Relaxed crystal structures

KInSn2S6 (C2/m), relaxed in r2SCAN:
{"group": "C2/m", "cell": {"a": 6.443, "b": 11.157, "c": 8.208, "beta": 106.12}, "sites": [["K", "2c", 0, 0, 0.5], ["In", "2b", 0, 0.5, 0], ["Sn", "4g", 0, 0.1654, 0], ["S", "4i", 0.2238, 0, 0.1864], ["S", "8j", 0.2363, 0.3297, 0.1833]]}

KPt2InS6 (C2/m), relaxed in r2SCAN:
{"group": "C2/m", "cell": {"a": 6.279, "b": 10.803, "c": 8.042, "beta": 107.34}, "sites": [["K", "2c", 0, 0, 0.5], ["In", "2b", 0, 0.5, 0], ["Pt", "4g", 0, 0.1664, 0], ["S", "4i", 0.205, 0, 0.1707], ["S", "8j", 0.2458, 0.3202, 0.1707]]}

KPt2IrS6 (C2/m), relaxed in r2SCAN:
{"group": "C2/m", "cell": {"a": 6.172, "b": 10.703, "c": 7.763, "beta": 105.38}, "sites": [["K", "2c", 0, 0, 0.5], ["Ir", "2b", 0, 0.5, 0], ["Pt", "4g", 0, 0.1662, 0], ["S", "4i", 0.2227, 0, 0.1617], ["S", "8j", 0.2196, 0.3339, 0.1624]]}

KSn2IrS6 (C2/m), relaxed in r2SCAN:
{"group": "C2/m", "cell": {"a": 6.32, "b": 11.018, "c": 7.988, "beta": 104.1}, "sites": [["K", "2c", 0, 0, 0.5], ["Ir", "2b", 0, 0.5, 0], ["Sn", "4g", 0, 0.1658, 0], ["S", "4i", 0.2463, 0, 0.1765], ["S", "8j", 0.2077, 0.346, 0.1747]]}

PtSn2S6 (P-31m), relaxed in r2SCAN:
{"group": "P-31m", "cell": {"a": 6.278, "c": 6.227}, "sites": [["Pt", "1a", 0, 0, 0], ["Sn", "2c", "1/3", "2/3", 0], ["S", "6k", 0.3104, 0, 0.2227]]}

KRhSn2S6 (P-31m), relaxed in r2SCAN:
{"group": "P-31m", "cell": {"a": 6.323, "c": 7.865}, "sites": [["K", "1b", 0, 0, 0.5], ["Rh", "1a", 0, 0, 0], ["Sn", "2c", "1/3", "2/3", 0], ["S", "6k", 0.3109, 0, 0.1729]]}

KIrTe2S6 (P-3), relaxed in r2SCAN:
{"group": "P-3", "cell": {"a": 6.654, "c": 7.895}, "sites": [["K", "1b", 0, 0, 0.5], ["Ir", "1a", 0, 0, 0], ["Te", "2d", "1/3", "2/3", 0.0023], ["S", "6g", 0.2511, -0.073, 0.1717]]}

KSn2IrS6 (P63/mcm), relaxed in r2SCAN:
{"group": "P6_3/mcm", "cell": {"a": 6.359, "c": 15.696}, "sites": [["K", "2a", 0, 0, 0.25], ["Ir", "2b", 0, 0, 0], ["Sn", "4d", "1/3", "2/3", 0], ["S", "12k", 0.3087, 0, 0.0859]]}

KSn2IrS6 (P-31m), relaxed in r2SCAN:
{"group": "P-31m", "cell": {"a": 6.359, "c": 7.852}, "sites": [["K", "1b", 0, 0, 0.5], ["Ir", "1a", 0, 0, 0], ["Sn", "2c", "1/3", "2/3", 0], ["S", "6k", 0.3088, 0, 0.1718]]}
